Relaxed crystal structures

La2Si (Pnma), relaxed in r2SCAN:
{"group": "Pnma", "cell": {"a": 8.094, "b": 4.61, "c": 9.737}, "sites": [["La", "4c", 0.0387, 0.25, 0.1647], ["La", "4c", 0.138, 0.25, 0.5684], ["Si", "4c", 0.2441, 0.25, 0.8724]]}
